Relaxed structures from a DFT study of a neutral C atom on Si's site in clean Si(001)-2×1, with its top two layers of Ge

They can include metastable forms and reference structures, such as a clean host or a free molecule. Learned potentials proposed many of the starting structures, and made any amorphous part.

A slab (CGe32H32Si191), relaxed in r2SCAN+rVV10 with the first 64 atoms held:
256
Lattice="15.3748 0 0 0 15.3748 0 0 0 32.5" pbc="T T F"
H 1.133 1.922 6
H 2.711 1.922 6
H 4.977 1.922 6
H 6.554 1.922 6
H 8.82 1.922 6
H 10.398 1.922 6
H 12.664 1.922 6
H 14.242 1.922 6
H 1.133 5.766 6
H 2.711 5.766 6
H 4.977 5.766 6
H 6.554 5.766 6
H 8.82 5.766 6
H 10.398 5.766 6
H 12.664 5.766 6
H 14.242 5.766 6
H 1.133 9.609 6
H 2.711 9.609 6
H 4.977 9.609 6
H 6.554 9.609 6
H 8.82 9.609 6
H 10.398 9.609 6
H 12.664 9.609 6
H 14.242 9.609 6
H 1.133 13.453 6
H 2.711 13.453 6
H 4.977 13.453 6
H 6.554 13.453 6
H 8.82 13.453 6
H 10.398 13.453 6
H 12.664 13.453 6
H 14.242 13.453 6
Si 0 1.922 6.968
Si 3.844 1.922 6.968
Si 7.687 1.922 6.968
Si 11.531 1.922 6.968
Si 0 5.766 6.968
Si 3.844 5.766 6.968
Si 7.687 5.766 6.968
Si 11.531 5.766 6.968
Si 0 9.609 6.968
Si 3.844 9.609 6.968
Si 7.687 9.609 6.968
Si 11.531 9.609 6.968
Si 0 13.453 6.968
Si 3.844 13.453 6.968
Si 7.687 13.453 6.968
Si 11.531 13.453 6.968
Si 0 0 8.327
Si 3.844 0 8.327
Si 7.687 0 8.327
Si 11.531 0 8.327
Si 0 3.844 8.327
Si 3.844 3.844 8.327
Si 7.687 3.844 8.327
Si 11.531 3.844 8.327
Si 0 7.687 8.327
Si 3.844 7.687 8.327
Si 7.687 7.687 8.327
Si 11.531 7.687 8.327
Si 0 11.531 8.327
Si 3.844 11.531 8.327
Si 7.687 11.531 8.327
Si 11.531 11.531 8.327
Si 1.922 -0.001 9.681
Si 5.766 -0.001 9.687
Si 9.609 -0.001 9.681
Si 1.922 3.843 9.681
Si 5.765 3.843 9.687
Si 9.609 3.843 9.681
Si 13.453 3.843 9.687
Si 1.922 7.688 9.681
Si 5.766 7.688 9.687
Si 9.609 7.688 9.681
Si 13.453 7.688 9.687
Si 1.922 11.532 9.681
Si 5.765 11.532 9.687
Si 9.609 11.532 9.681
Si 13.453 11.534 9.688
Si 13.453 15.371 9.688
Si 1.922 1.921 11.037
Si 5.766 1.921 11.047
Si 9.609 1.921 11.037
Si 13.453 1.919 11.045
Si 1.922 5.765 11.036
Si 5.766 5.766 11.047
Si 9.609 5.766 11.036
Si 13.453 5.766 11.047
Si 1.922 9.61 11.037
Si 5.766 9.61 11.047
Si 9.609 9.61 11.037
Si 13.453 9.612 11.045
Si 1.922 13.453 11.038
Si 9.609 13.453 11.038
Si 5.766 13.453 11.05
Si 13.453 13.453 11.057
Si 0.005 1.919 12.399
Si 3.837 1.921 12.4
Si 7.694 1.92 12.401
Si 11.526 1.919 12.398
Si 0.006 5.765 12.4
Si 3.837 5.766 12.399
Si 7.694 5.765 12.399
Si 11.525 5.766 12.4
Si 0.005 9.612 12.399
Si 3.837 9.611 12.401
Si 7.694 9.611 12.4
Si 11.526 9.612 12.399
Si 0.012 13.453 12.409
Si 3.837 13.453 12.404
Si 7.694 13.453 12.404
Si 11.519 13.453 12.409
Si 0.011 0.003 13.766
Si 3.83 0 13.763
Si 7.695 0 13.763
Si 11.514 0.003 13.766
Si 0.011 3.84 13.755
Si 3.837 3.843 13.757
Si 7.7 3.843 13.757
Si 11.526 3.841 13.754
Si 0.005 7.69 13.754
Si 3.831 7.688 13.757
Si 7.694 7.688 13.757
Si 11.52 7.691 13.755
Si 0.017 11.528 13.766
Si 3.836 11.531 13.763
Si 7.701 11.531 13.763
Si 11.52 11.528 13.767
Si 5.762 0 15.1
Si 1.923 3.841 15.132
Si 5.769 3.844 15.095
Si 9.616 3.841 15.132
Si 13.456 3.841 15.095
Si 1.915 7.691 15.132
Si 5.762 7.687 15.095
Si 9.608 7.69 15.132
Si 13.45 7.69 15.095
Si 5.769 11.531 15.1
Si 13.457 11.536 15.099
Si 13.449 15.37 15.099
Si 1.923 0.009 15.151
Si 9.601 0.007 15.15
Si 1.93 11.524 15.15
Si 9.608 11.522 15.151
Si 5.765 1.923 16.449
Si 13.453 1.916 16.443
Si 5.766 5.766 16.444
Si 13.453 5.766 16.441
Si 5.766 9.608 16.449
Si 13.453 9.615 16.443
Si 5.766 13.453 16.449
Si 1.935 1.936 16.522
Si 9.598 1.934 16.52
Si 1.911 5.766 16.488
Si 9.619 5.765 16.488
Si 1.933 9.597 16.52
Si 9.596 9.595 16.522
Si 1.915 13.454 16.508
Si 9.616 13.452 16.508
Si 13.453 13.453 16.459
Si 11.562 1.916 17.832
Si 15.344 1.918 17.831
Si 3.857 5.77 17.812
Si 7.674 5.762 17.812
Si 11.563 5.769 17.828
Si 15.343 5.762 17.828
Si 11.562 9.613 17.831
Si 15.344 9.615 17.832
Si 7.664 13.449 17.829
Si 3.867 13.457 17.829
Si 3.893 1.944 17.86
Si 7.639 1.944 17.855
Si 3.892 9.588 17.855
Si 7.637 9.587 17.86
Si 11.562 13.453 17.851
Si 15.343 13.452 17.851
Si 3.897 0.004 19.189
Si 7.667 0.001 19.179
Si 11.594 0.005 19.21
Si 15.347 0.006 19.205
Si 11.568 3.841 19.178
Si 15.308 3.837 19.185
Si 3.901 3.888 19.213
Si 7.6 3.881 19.216
Si 7.63 7.643 19.213
Si 3.93 7.65 19.216
Si 11.597 7.694 19.185
Si 15.337 7.69 19.178
Si 3.864 11.531 19.18
Si 7.634 11.527 19.189
Si 11.559 11.524 19.205
Si 15.312 11.526 19.21
Si 1.906 3.832 20.431
Si 9.596 3.83 20.428
Si 1.935 7.701 20.429
Si 9.625 7.699 20.431
Si 1.941 0.008 20.477
Si 1.907 11.536 20.47
Si 9.59 11.523 20.476
Si 9.623 15.371 20.471
Si 5.79 0.034 20.604
Si 13.43 3.844 20.637
Si 13.476 7.687 20.637
Si 5.741 11.498 20.604
Si 13.477 0.014 20.661
Si 5.743 4.103 20.723
Si 5.788 7.429 20.724
Si 13.428 11.517 20.661
Si 1.977 5.766 21.717
Si 9.554 5.765 21.716
Si 1.941 1.936 21.806
Si 9.61 1.926 21.792
C 5.765 5.766 21.793
Si 1.921 9.606 21.791
Si 9.59 9.595 21.806
Si 9.61 13.449 21.806
Si 1.921 13.457 21.806
Si 5.764 2.01 21.944
Si 5.766 9.522 21.944
Si 13.453 5.765 22.013
Si 5.766 13.453 21.99
Si 13.453 13.453 22.026
Si 13.46 1.945 22.051
Si 13.446 9.585 22.051
Ge 7.47 5.652 22.997
Ge 4.061 5.879 22.997
Ge 3.841 1.754 23.322
Ge 7.714 2.054 23.301
Ge 0.129 5.657 23.303
Ge 11.402 5.872 23.302
Ge 3.817 9.477 23.3
Ge 7.689 9.777 23.322
Ge 7.738 13.336 23.339
Ge 3.793 13.571 23.339
Ge 11.45 1.793 23.377
Ge 0.096 2.104 23.37
Ge 11.435 9.425 23.371
Ge 0.081 9.736 23.377
Ge 0.063 13.333 23.36
Ge 11.467 13.571 23.36
Ge 3.082 3.902 24.018
Ge 8.448 7.63 24.018
Ge 10.425 3.852 24.133
Ge 1.106 7.677 24.133
Ge 0.988 0.024 24.181
Ge 8.641 0.022 24.191
Ge 2.89 11.509 24.19
Ge 10.543 11.505 24.182
Ge 7.975 3.965 24.851
Ge 3.555 7.567 24.85
Ge 0.732 3.919 24.996
Ge 10.798 7.61 24.995
Ge 0.527 11.539 25.043
Ge 8.172 11.539 25.022
Ge 3.359 15.368 25.022
Ge 11.003 15.365 25.043

A slab (CGe32H32Si191), relaxed in r2SCAN+rVV10 with the first 64 atoms held:
256
Lattice="15.3748 0 0 0 15.3748 0 0 0 32.5" pbc="T T F"
H 1.133 1.922 6
H 2.711 1.922 6
H 4.977 1.922 6
H 6.554 1.922 6
H 8.82 1.922 6
H 10.398 1.922 6
H 12.664 1.922 6
H 14.242 1.922 6
H 1.133 5.766 6
H 2.711 5.766 6
H 4.977 5.766 6
H 6.554 5.766 6
H 8.82 5.766 6
H 10.398 5.766 6
H 12.664 5.766 6
H 14.242 5.766 6
H 1.133 9.609 6
H 2.711 9.609 6
H 4.977 9.609 6
H 6.554 9.609 6
H 8.82 9.609 6
H 10.398 9.609 6
H 12.664 9.609 6
H 14.242 9.609 6
H 1.133 13.453 6
H 2.711 13.453 6
H 4.977 13.453 6
H 6.554 13.453 6
H 8.82 13.453 6
H 10.398 13.453 6
H 12.664 13.453 6
H 14.242 13.453 6
Si 0 1.922 6.968
Si 3.844 1.922 6.968
Si 7.687 1.922 6.968
Si 11.531 1.922 6.968
Si 0 5.766 6.968
Si 3.844 5.766 6.968
Si 7.687 5.766 6.968
Si 11.531 5.766 6.968
Si 0 9.609 6.968
Si 3.844 9.609 6.968
Si 7.687 9.609 6.968
Si 11.531 9.609 6.968
Si 0 13.453 6.968
Si 3.844 13.453 6.968
Si 7.687 13.453 6.968
Si 11.531 13.453 6.968
Si 0 0 8.327
Si 3.844 0 8.327
Si 7.687 0 8.327
Si 11.531 0 8.327
Si 0 3.844 8.327
Si 3.844 3.844 8.327
Si 7.687 3.844 8.327
Si 11.531 3.844 8.327
Si 0 7.687 8.327
Si 3.844 7.687 8.327
Si 7.687 7.687 8.327
Si 11.531 7.687 8.327
Si 0 11.531 8.327
Si 3.844 11.531 8.327
Si 7.687 11.531 8.327
Si 11.531 11.531 8.327
Si 1.922 -0.001 9.681
Si 5.765 -0.001 9.687
Si 9.609 -0.001 9.681
Si 1.922 3.843 9.681
Si 5.766 3.843 9.687
Si 9.609 3.843 9.681
Si 13.453 3.843 9.687
Si 1.922 7.688 9.681
Si 5.765 7.688 9.687
Si 9.609 7.688 9.681
Si 13.453 7.688 9.687
Si 1.922 11.532 9.681
Si 5.766 11.532 9.687
Si 9.609 11.532 9.681
Si 13.453 11.534 9.688
Si 13.453 15.372 9.688
Si 1.922 1.921 11.037
Si 5.766 1.921 11.048
Si 9.609 1.921 11.037
Si 13.453 1.919 11.045
Si 1.922 5.766 11.036
Si 5.766 5.766 11.046
Si 9.609 5.765 11.036
Si 13.453 5.766 11.046
Si 1.922 9.61 11.037
Si 5.766 9.61 11.048
Si 9.609 9.61 11.037
Si 13.453 9.612 11.045
Si 1.923 13.453 11.038
Si 9.609 13.453 11.038
Si 5.766 13.453 11.05
Si 13.453 13.453 11.057
Si 0.005 1.919 12.399
Si 3.837 1.921 12.401
Si 7.694 1.92 12.401
Si 11.526 1.92 12.399
Si 0.006 5.765 12.4
Si 3.837 5.766 12.399
Si 7.694 5.765 12.399
Si 11.525 5.766 12.4
Si 0.005 9.611 12.399
Si 3.837 9.611 12.401
Si 7.694 9.61 12.401
Si 11.526 9.612 12.399
Si 0.012 13.452 12.408
Si 3.837 13.453 12.404
Si 7.694 13.452 12.404
Si 11.519 13.454 12.408
Si 0.017 0.002 13.766
Si 3.836 0.001 13.763
Si 7.701 0 13.763
Si 11.52 0.004 13.766
Si 0.005 3.84 13.754
Si 3.831 3.844 13.757
Si 7.694 3.843 13.757
Si 11.52 3.841 13.755
Si 0.011 7.69 13.755
Si 3.837 7.689 13.757
Si 7.7 7.687 13.757
Si 11.526 7.691 13.754
Si 0.011 11.527 13.766
Si 3.83 11.531 13.763
Si 7.695 11.53 13.763
Si 11.514 11.529 13.766
Si 5.769 0 15.1
Si 1.915 3.841 15.132
Si 5.762 3.844 15.095
Si 9.608 3.841 15.132
Si 13.45 3.841 15.095
Si 1.923 7.69 15.132
Si 5.769 7.687 15.095
Si 9.616 7.69 15.132
Si 13.456 7.69 15.095
Si 5.762 11.531 15.1
Si 13.449 11.536 15.099
Si 13.457 15.37 15.099
Si 1.93 0.007 15.15
Si 9.608 0.008 15.151
Si 1.923 11.522 15.151
Si 9.601 11.524 15.15
Si 5.766 1.923 16.448
Si 13.453 1.917 16.443
Si 5.765 5.766 16.444
Si 13.453 5.766 16.442
Si 5.765 9.608 16.448
Si 13.453 9.615 16.443
Si 5.766 13.453 16.45
Si 1.933 1.935 16.52
Si 9.596 1.936 16.522
Si 1.911 5.765 16.488
Si 9.619 5.766 16.488
Si 1.935 9.595 16.522
Si 9.598 9.596 16.52
Si 1.915 13.452 16.508
Si 9.616 13.454 16.508
Si 13.453 13.453 16.459
Si 11.562 1.917 17.831
Si 15.343 1.917 17.832
Si 3.857 5.762 17.812
Si 7.674 5.769 17.812
Si 11.562 5.761 17.828
Si 15.343 5.77 17.828
Si 11.562 9.614 17.832
Si 15.344 9.614 17.831
Si 3.866 13.449 17.829
Si 7.665 13.457 17.829
Si 3.892 1.944 17.855
Si 7.637 1.944 17.859
Si 3.894 9.587 17.859
Si 7.639 9.587 17.855
Si 11.562 13.452 17.851
Si 15.344 13.454 17.851
Si 3.865 0.001 19.179
Si 7.634 0.004 19.189
Si 11.559 0.006 19.205
Si 15.312 0.006 19.21
Si 11.597 3.836 19.185
Si 15.337 3.842 19.178
Si 3.931 3.881 19.216
Si 7.63 3.888 19.213
Si 3.901 7.643 19.213
Si 7.6 7.65 19.216
Si 11.568 7.689 19.178
Si 15.308 7.695 19.185
Si 3.897 11.527 19.189
Si 7.666 11.53 19.179
Si 11.593 11.525 19.21
Si 15.347 11.525 19.205
Si 1.935 3.832 20.429
Si 9.625 3.83 20.431
Si 1.906 7.701 20.431
Si 9.596 7.7 20.429
Si 9.59 0.007 20.477
Si 1.941 11.525 20.476
Si 9.623 11.534 20.47
Si 1.908 15.373 20.47
Si 5.741 0.033 20.604
Si 13.476 3.844 20.637
Si 13.43 7.686 20.637
Si 5.79 11.498 20.604
Si 13.429 0.014 20.661
Si 5.788 4.103 20.723
Si 5.743 7.428 20.723
Si 13.477 11.517 20.661
Si 1.976 5.768 21.716
Si 9.555 5.764 21.716
Si 1.921 1.928 21.792
Si 9.591 1.935 21.806
C 5.766 5.765 21.792
Si 1.94 9.597 21.806
Si 9.61 9.604 21.792
Si 1.922 13.451 21.806
Si 9.61 13.455 21.806
Si 5.767 2.009 21.944
Si 5.764 9.522 21.943
Si 13.453 5.765 22.014
Si 5.766 13.453 21.99
Si 13.453 13.453 22.026
Si 13.446 1.946 22.052
Si 13.46 9.585 22.052
Ge 4.061 5.651 22.997
Ge 7.47 5.879 22.997
Ge 7.69 1.754 23.321
Ge 3.817 2.052 23.3
Ge 11.402 5.659 23.303
Ge 0.129 5.87 23.302
Ge 7.714 9.477 23.3
Ge 3.841 9.776 23.321
Ge 3.794 13.334 23.34
Ge 7.738 13.571 23.339
Ge 0.08 1.79 23.377
Ge 11.435 2.106 23.372
Ge 0.095 9.423 23.372
Ge 11.45 9.739 23.377
Ge 11.467 13.335 23.36
Ge 0.065 13.569 23.359
Ge 8.449 3.902 24.018
Ge 3.082 7.628 24.017
Ge 1.105 3.849 24.133
Ge 10.425 7.68 24.132
Ge 2.89 0.02 24.19
Ge 10.544 0.026 24.182
Ge 0.988 11.503 24.181
Ge 8.641 11.51 24.19
Ge 7.976 7.568 24.85
Ge 3.555 3.962 24.85
Ge 10.799 3.92 24.996
Ge 0.732 7.608 24.995
Ge 3.359 11.537 25.022
Ge 11.003 11.541 25.043
Ge 0.527 15.363 25.043
Ge 8.173 15.368 25.022

A slab (CGe32H32Si191), relaxed in r2SCAN+rVV10 with the first 64 atoms held:
256
Lattice="15.3748 0 0 0 15.3748 0 0 0 32.5" pbc="T T F"
H 1.133 1.922 6
H 2.711 1.922 6
H 4.977 1.922 6
H 6.554 1.922 6
H 8.82 1.922 6
H 10.398 1.922 6
H 12.664 1.922 6
H 14.242 1.922 6
H 1.133 5.766 6
H 2.711 5.766 6
H 4.977 5.766 6
H 6.554 5.766 6
H 8.82 5.766 6
H 10.398 5.766 6
H 12.664 5.766 6
H 14.242 5.766 6
H 1.133 9.609 6
H 2.711 9.609 6
H 4.977 9.609 6
H 6.554 9.609 6
H 8.82 9.609 6
H 10.398 9.609 6
H 12.664 9.609 6
H 14.242 9.609 6
H 1.133 13.453 6
H 2.711 13.453 6
H 4.977 13.453 6
H 6.554 13.453 6
H 8.82 13.453 6
H 10.398 13.453 6
H 12.664 13.453 6
H 14.242 13.453 6
Si 0 1.922 6.968
Si 3.844 1.922 6.968
Si 7.687 1.922 6.968
Si 11.531 1.922 6.968
Si 0 5.766 6.968
Si 3.844 5.766 6.968
Si 7.687 5.766 6.968
Si 11.531 5.766 6.968
Si 0 9.609 6.968
Si 3.844 9.609 6.968
Si 7.687 9.609 6.968
Si 11.531 9.609 6.968
Si 0 13.453 6.968
Si 3.844 13.453 6.968
Si 7.687 13.453 6.968
Si 11.531 13.453 6.968
Si 0 0 8.327
Si 3.844 0 8.327
Si 7.687 0 8.327
Si 11.531 0 8.327
Si 0 3.844 8.327
Si 3.844 3.844 8.327
Si 7.687 3.844 8.327
Si 11.531 3.844 8.327
Si 0 7.687 8.327
Si 3.844 7.687 8.327
Si 7.687 7.687 8.327
Si 11.531 7.687 8.327
Si 0 11.531 8.327
Si 3.844 11.531 8.327
Si 7.687 11.531 8.327
Si 11.531 11.531 8.327
Si 5.766 0 9.685
Si 9.609 -0.001 9.682
Si 13.453 0 9.685
Si 1.922 3.842 9.684
Si 5.766 3.843 9.686
Si 9.609 3.843 9.682
Si 13.453 3.843 9.686
Si 1.922 7.689 9.684
Si 5.766 7.688 9.686
Si 9.609 7.688 9.682
Si 13.453 7.688 9.686
Si 1.922 11.534 9.684
Si 5.766 11.531 9.685
Si 9.609 11.532 9.682
Si 13.452 11.532 9.685
Si 1.922 15.371 9.684
Si 1.922 1.917 11.04
Si 5.767 1.92 11.046
Si 9.609 1.92 11.037
Si 13.452 1.921 11.046
Si 1.922 5.766 11.038
Si 5.766 5.765 11.045
Si 9.609 5.766 11.037
Si 13.452 5.766 11.045
Si 1.922 9.614 11.04
Si 5.766 9.611 11.046
Si 9.609 9.611 11.037
Si 13.452 9.611 11.046
Si 1.922 13.453 11.049
Si 5.768 13.453 11.045
Si 9.609 13.453 11.04
Si 13.451 13.453 11.045
Si 0.002 1.916 12.401
Si 3.841 1.918 12.401
Si 7.693 1.92 12.4
Si 11.526 1.92 12.4
Si 0.003 5.765 12.399
Si 3.841 5.766 12.399
Si 7.693 5.765 12.399
Si 11.526 5.766 12.399
Si 0.002 9.613 12.4
Si 3.841 9.615 12.401
Si 7.693 9.611 12.4
Si 11.525 9.611 12.4
Si 3.847 13.454 12.406
Si 7.692 13.453 12.403
Si 11.526 13.453 12.403
Si 15.371 13.452 12.406
Si 3.845 0 13.768
Si 7.694 0 13.763
Si 11.52 -0.001 13.762
Si 0.01 3.84 13.754
Si 3.842 3.841 13.755
Si 7.699 3.843 13.757
Si 11.526 3.843 13.756
Si 0.002 7.69 13.755
Si 3.834 7.691 13.754
Si 7.693 7.688 13.756
Si 11.519 7.688 13.757
Si -0.001 11.531 13.768
Si 3.849 11.534 13.768
Si 7.699 11.532 13.762
Si 11.524 11.531 13.763
Si 15.369 15.372 13.768
Si 5.775 0.008 15.12
Si 1.926 3.841 15.125
Si 5.771 3.843 15.099
Si 9.614 3.844 15.131
Si 13.456 3.838 15.096
Si 1.917 7.69 15.125
Si 5.762 7.693 15.096
Si 9.605 7.687 15.131
Si 13.448 7.689 15.099
Si 1.924 11.538 15.125
Si 5.781 11.533 15.12
Si 9.612 11.533 15.138
Si 13.443 11.523 15.12
Si 1.919 15.368 15.125
Si 9.607 15.372 15.138
Si 13.438 15.373 15.12
Si 5.762 5.769 16.438
Si 13.457 5.762 16.438
Si 1.925 1.913 16.482
Si 5.784 1.937 16.474
Si 9.612 1.922 16.497
Si 13.443 1.928 16.467
Si 1.922 5.766 16.485
Si 9.609 5.766 16.496
Si 1.918 9.618 16.482
Si 5.776 9.603 16.467
Si 9.606 9.609 16.497
Si 13.434 9.595 16.474
Si 13.436 13.446 16.474
Si 1.922 13.453 16.499
Si 5.783 13.46 16.474
Si 9.609 13.453 16.509
Si 3.864 1.923 17.824
Si 15.361 1.908 17.82
Si 3.865 5.777 17.819
Si 7.654 5.769 17.82
Si 11.565 5.762 17.82
Si 15.353 5.754 17.819
Si 3.858 9.623 17.82
Si 15.355 9.609 17.824
Si 15.348 13.442 17.834
Si 3.871 13.464 17.834
Si 7.692 1.95 17.861
Si 11.539 1.931 17.853
Si 7.68 9.6 17.853
Si 11.527 9.582 17.861
Si 11.536 13.442 17.868
Si 7.682 13.464 17.868
Si 3.9 0.01 19.195
Si 7.692 0.03 19.219
Si 11.582 0.009 19.211
Si 15.341 3.825 19.171
Si 3.857 3.85 19.165
Si 7.677 3.882 19.222
Si 11.529 3.864 19.205
Si 11.542 7.649 19.222
Si 3.877 7.706 19.171
Si 7.689 7.667 19.205
Si 15.362 7.681 19.165
Si 3.863 11.542 19.185
Si 7.637 11.523 19.211
Si 11.527 11.502 19.219
Si 15.318 11.521 19.195
Si 15.355 15.364 19.185
Si 9.649 0.081 20.523
Si 1.911 3.851 20.469
Si 1.932 7.681 20.469
Si 1.906 11.535 20.47
Si 9.57 11.451 20.522
Si 1.938 15.371 20.47
Si 5.793 0.021 20.629
Si 5.737 3.85 20.581
Si 13.446 3.817 20.577
Si 9.613 4.114 20.564
Si 9.605 7.417 20.564
Si 5.773 7.714 20.577
Si 13.482 7.682 20.581
Si 5.736 11.549 20.629
Si 13.425 11.51 20.629
Si 13.482 15.357 20.629
C 9.609 5.766 21.537
Si 1.922 1.923 21.79
Si 1.922 5.766 21.821
Si 1.922 9.608 21.79
Si 1.922 13.453 21.811
Si 9.609 13.453 21.795
Si 9.611 2.085 21.857
Si 13.403 5.745 21.906
Si 5.817 5.786 21.906
Si 9.608 9.447 21.856
Si 13.459 1.911 21.992
Si 5.753 1.951 21.995
Si 5.759 9.62 21.992
Si 13.465 9.579 21.996
Si 13.449 13.429 22.009
Si 5.769 13.477 22.009
Ge 8.027 5.753 22.878
Ge 11.192 5.776 22.877
Ge 3.779 1.802 23.336
Ge 0.062 2.05 23.333
Ge 15.362 5.62 23.339
Ge 3.856 5.91 23.338
Ge 3.782 9.48 23.333
Ge 0.065 9.728 23.335
Ge 7.759 13.416 23.335
Ge 11.459 13.49 23.335
Ge 11.534 1.702 23.422
Ge 7.704 2.168 23.372
Ge 11.514 9.363 23.373
Ge 7.685 9.829 23.42
Ge 0.052 13.303 23.353
Ge 3.791 13.602 23.353
Ge 10.506 3.756 24.043
Ge 8.713 7.775 24.043
Ge 8.65 0.114 24.195
Ge 2.89 3.872 24.167
Ge 0.954 7.658 24.168
Ge 10.565 11.417 24.193
Ge 2.876 11.539 24.18
Ge 0.968 15.365 24.18
Ge 8.184 4.142 24.822
Ge 11.035 7.387 24.822
Ge 3.334 0.018 25.032
Ge 0.514 3.842 25.018
Ge 3.33 7.688 25.018
Ge 0.511 11.512 25.032
Ge 8.207 11.628 25.043
Ge 11.01 15.278 25.043
